Relaxed structures: Hg0.6875Cd0.3125Te/Cd0.625Mg0.375Se0.25Te0.75 on CdTe(001)

Each layer is strained to the substrate's lattice, and an alloy is one quasirandom cell.

Bulk Cd0.625Mg0.375Se0.25Te0.75, strained in its (001) plane (10 Cd, 6 Mg, 4 Se and 12 Te atoms), relaxed in r2SCAN+rVV10:
32
Lattice="9.232 0 0 0 9.232 0 0 0 12.3326" pbc="T T T"
Mg 0.001 4.61 0.742
Cd 0.094 0.029 0.827
Cd 4.598 4.598 0.8
Cd 4.516 0.005 0.906
Se 2.267 0 2.388
Te 2.24 4.612 2.365
Te 6.975 4.612 2.373
Te 6.958 9.23 2.373
Cd 2.194 2.221 3.885
Cd 2.195 7.006 3.882
Cd 7.045 2.287 4
Cd 7.043 6.938 4.003
Te 4.582 2.303 5.408
Te 4.579 6.936 5.417
Se 0.043 2.273 5.496
Se 0.044 6.959 5.5
Mg 0.022 4.617 6.715
Mg 0.119 0 6.831
Mg 4.601 4.617 6.934
Cd 4.521 0.005 7.036
Se 2.214 0.037 8.41
Te 7.002 0.034 8.394
Te 2.256 4.581 8.393
Te 6.978 4.594 8.377
Mg 2.301 2.191 9.876
Cd 2.29 7.005 9.872
Mg 6.931 2.306 9.993
Cd 6.94 6.94 9.98
Te 0.04 2.314 11.51
Te 4.579 2.265 11.513
Te 4.58 6.954 11.55
Te 0.037 6.936 11.57

A superlattice of the two layers (23 Cd, 18 Hg, 7 Mg, 7 Se and 41 Te atoms), relaxed in r2SCAN:
96
Lattice="9.232 0 0 0 9.232 0 0 0 38.1536" pbc="T T T"
Hg 0.012 4.619 0.771
Hg 4.599 4.618 0.832
Hg 9.228 9.229 0.776
Cd 4.615 9.23 0.875
Te 6.95 -0.001 2.45
Te 6.944 4.616 2.417
Te 2.284 4.616 2.452
Te 2.28 9.231 2.455
Hg 2.292 2.307 4.085
Hg 6.94 2.314 4.077
Hg 2.292 6.924 4.085
Hg 6.94 6.917 4.077
Te 4.62 2.311 5.709
Te 9.23 2.311 5.741
Te 4.619 6.917 5.709
Te 9.229 6.922 5.739
Hg 9.231 0 7.368
Hg 0.001 4.616 7.373
Cd 4.62 4.613 7.355
Hg 4.619 9.23 7.351
Te 6.921 0 9.011
Te 2.32 4.62 9.002
Te 6.915 4.616 9.008
Te 2.313 9.228 9.004
Hg 2.312 2.309 10.643
Cd 6.925 2.311 10.638
Cd 2.311 6.921 10.645
Cd 6.923 6.922 10.64
Te 4.626 2.305 12.282
Te 9.229 2.312 12.278
Te -0.001 6.922 12.273
Te 4.619 6.929 12.276
Hg 0.002 0.001 13.921
Hg 4.625 4.617 13.922
Hg 9.228 4.618 13.93
Cd 4.615 9.231 13.915
Te 2.316 0 15.551
Te 6.917 0 15.554
Te 2.317 4.62 15.551
Te 6.92 4.62 15.587
Hg 2.325 2.312 17.187
Hg 6.912 2.293 17.21
Hg 2.323 6.923 17.195
Hg 6.914 6.943 17.22
Te 0.015 2.32 18.824
Te 0.016 6.926 18.83
Te 4.604 2.282 18.877
Te 4.604 6.95 18.879
Cd 0.097 0.01 20.444
Mg 9.219 4.623 20.369
Cd 4.622 4.616 20.475
Cd 4.513 0 20.558
Te 2.228 4.621 21.988
Te 6.999 4.621 22.036
Se 2.257 9.231 22.024
Te 6.968 9.229 22.01
Cd 2.188 2.23 23.524
Cd 2.189 7.005 23.533
Cd 7.05 2.286 23.649
Cd 7.048 6.947 23.663
Te 4.579 2.311 25.047
Se 0.046 2.272 25.149
Te 4.577 6.935 25.067
Se 0.047 6.961 25.163
Mg 0.027 4.614 26.37
Mg 0.122 0.003 26.488
Mg 4.602 4.617 26.585
Cd 4.523 0.012 26.682
Te 7.006 0.035 28.041
Te 2.257 4.573 28.037
Te 6.98 4.583 28.02
Se 2.213 0.034 28.051
Mg 2.285 2.18 29.51
Cd 2.284 7 29.518
Mg 6.937 2.3 29.645
Cd 6.941 6.933 29.626
Te 4.569 2.263 31.131
Te 0.041 2.307 31.153
Te 0.036 6.927 31.222
Te 4.576 6.958 31.187
Mg 0.015 4.595 32.719
Cd 0.09 0.026 32.814
Cd 4.585 4.593 32.76
Cd 4.511 0.014 32.874
Te 6.969 4.608 34.307
Se 2.271 0.005 34.373
Te 6.946 0.004 34.355
Te 2.245 4.608 34.353
Cd 2.183 2.222 35.886
Cd 2.183 7.006 35.871
Cd 7.045 2.314 35.965
Cd 7.045 6.913 35.953
Te 4.595 2.286 37.403
Se 0.019 6.935 37.443
Te 4.595 6.945 37.393
Se 0.019 2.296 37.453
